Relaxed point defects in BaZn2O3 (Immm)

Each is one defect in a periodic cell, named by the atoms that it adds and removes. Nearby atoms may have rearranged, and its site needn't be the most stable one. Unless it was free, the lattice is the bulk crystal's, which may come from another functional.

One interstitial Ga atom (Ba9GaO27Zn18, charge +3), loosely relaxed in r2SCAN:
55
Lattice="5.2958 6.4664 5.234 -5.2958 6.4664 5.234 5.2958 -6.4664 5.234" pbc="T T T"
Zn 1.807 2.116 1.935
Zn 1.851 -2.19 1.963
Zn -1.715 2.168 2.003
O 1.76 -0.016 2.299
O 0.027 2.093 2.98
Ba 1.74 1.562 5.06
O 3.59 -4.315 5.267
Ba 5.332 -2.213 5.271
O 3.634 -0.125 5.262
O 3.44 4.436 5.304
O 0.503 4.17 5.399
Ga 2.042 3.958 6.497
Zn 4.252 4.441 7.111
Zn 3.584 -0.22 7.22
Zn 7.08 -0.033 7.183
O 3.187 2.565 7.2
Zn -0.075 8.624 7.215
Zn -0.294 4.34 7.293
O -0.023 2.137 7.447
O 7.142 2.08 7.443
O -0.095 6.469 7.385
O 7.047 -2.149 7.474
O 3.585 6.298 7.485
O 3.624 -2.209 7.746
O 1.802 -0.008 8.074
O 1.783 8.531 8.111
O 5.243 0.155 8.19
O 1.524 4.441 8.205
O -1.8 8.617 8.276
O 5.528 4.135 8.389
O -1.855 4.27 8.357
Zn 1.7 2.01 8.457
Zn 5.446 2.119 8.519
Zn -1.743 6.405 8.478
Zn 1.724 6.481 8.453
Zn 5.289 6.465 8.475
Zn 5.437 -2.309 8.583
Ba 3.547 -0.004 10.416
Ba 0.05 0.076 10.36
Ba 7.063 0.281 10.429
O 1.819 2.087 10.416
Ba 3.481 4.278 10.373
O 5.195 6.312 10.449
O 1.764 6.47 10.435
Ba -0.001 8.505 10.434
O 5.233 2.173 10.475
Ba 3.512 8.537 10.474
O 1.741 10.752 10.497
Ba 7.069 4.218 10.576
Zn 5.23 6.35 12.436
O 5.299 4.266 12.822
O 3.529 6.423 13.491
Zn 3.486 4.285 13.726
Zn 3.557 8.577 13.723
Zn 7.051 4.237 13.783

One interstitial Ga atom (Ba9GaO27Zn18, charge +1), loosely relaxed in r2SCAN:
55
Lattice="5.2958 6.4664 5.234 -5.2958 6.4664 5.234 5.2958 -6.4664 5.234" pbc="T T T"
Zn 1.808 2.145 1.931
O 1.75 0.001 2.265
O 0.028 2.173 2.988
Ba 1.831 1.781 5.025
O 3.963 4.351 5.061
O 3.596 -0.119 5.206
O -3.39 4.275 5.243
Ba -1.714 2.127 5.288
Ba 5.255 -2.268 5.439
O 0.146 4.259 5.476
Ga 1.51 3.749 7.033
Zn 3.734 4.363 6.965
Zn -0.068 8.662 7.144
Zn 3.615 -0.177 7.206
Zn 7.114 -0.036 7.213
Zn 6.985 4.267 7.166
Zn -0.587 4.714 7.292
O -0.194 6.635 7.301
Zn 3.53 8.599 7.253
O 7.144 -2.204 7.472
O 7.038 2.08 7.475
O 0.236 2.244 7.463
O 3.514 6.423 7.51
O 3.532 -2.213 7.608
O 3.619 1.821 7.57
O 1.711 -0.155 8.165
O 5.264 4.269 8.15
O 1.732 8.568 8.188
O 5.404 -0.21 8.29
O -2.004 4.149 8.337
O -1.791 8.609 8.252
Zn 1.878 1.789 8.521
Zn 5.34 2.103 8.473
O 1.069 4.712 8.541
Zn 5.272 6.425 8.452
Zn -1.809 6.554 8.492
Zn 1.703 6.569 8.52
Zn 5.39 -2.229 8.591
Ba 3.572 0.014 10.339
Ba 3.464 4.323 10.301
Ba 0.059 0.028 10.444
Ba 7.115 0.067 10.445
O 1.859 2.131 10.426
O 5.338 2.143 10.407
O 5.303 6.404 10.426
O 8.86 2.101 10.508
Ba 7.039 4.225 10.486
O 1.882 6.519 10.505
Ba 0.04 8.551 10.478
Zn 5.288 6.332 12.385
O 5.293 4.248 12.618
O 3.619 6.578 13.405
Zn 3.575 4.266 13.665
Zn 3.544 8.595 13.742
Zn 7.022 4.229 13.757

One interstitial Ga atom (Ba9GaO27Zn18, charge +2, atomic moments summing to 0.8 μB), loosely relaxed in r2SCAN:
55
Lattice="5.2958 6.4664 5.234 -5.2958 6.4664 5.234 5.2958 -6.4664 5.234" pbc="T T T"
Zn 1.762 2.132 1.949
Zn -1.715 2.171 2.011
O 1.766 0.032 2.276
O 0.015 2.133 3.037
Ba 1.757 1.387 5.07
O 3.716 -0.131 5.249
Ba 5.282 2.109 5.232
O 3.581 -4.275 5.257
O 0.156 4.417 5.309
O 3.376 4.429 5.31
Ga 1.772 3.901 6.154
Zn 3.621 -0.125 7.226
Zn 7.051 -0.008 7.182
Zn 7.063 4.3 7.204
Zn -0.071 8.644 7.241
Zn -0.296 4.366 7.322
Zn 3.832 4.368 7.326
O 7.049 -2.181 7.437
O -0.052 6.458 7.434
O 7.057 2.126 7.498
O -0.052 2.219 7.482
O 3.572 2.278 7.489
O 3.559 6.426 7.45
O 3.566 -2.187 7.61
O 1.772 0.015 8.025
O 1.729 4.41 8.013
O 1.759 8.586 8.134
O 5.312 0 8.26
O -1.892 4.308 8.342
O 5.434 4.318 8.348
O -1.797 8.618 8.279
Zn 1.761 2.073 8.398
Zn 5.373 -2.195 8.522
Zn 5.301 2.136 8.491
Zn -1.733 6.431 8.462
Zn 5.257 6.432 8.462
Zn 1.748 6.505 8.458
Ba 0.016 0.044 10.418
Ba 3.508 0.038 10.42
Ba 7.052 0.33 10.439
O 1.763 2.115 10.398
O 1.756 6.475 10.433
O 5.235 2.202 10.487
Ba 7.059 4.233 10.548
Ba 0.034 4.259 10.485
Ba 3.479 4.268 10.479
O 5.1 6.332 10.483
Ba 3.529 8.574 10.466
O 1.759 10.783 10.478
Zn 5.194 6.375 12.464
O 5.253 4.292 12.835
O 3.491 6.454 13.498
Zn 3.441 4.286 13.748
Zn 7.052 4.272 13.746
Zn 3.517 8.602 13.726
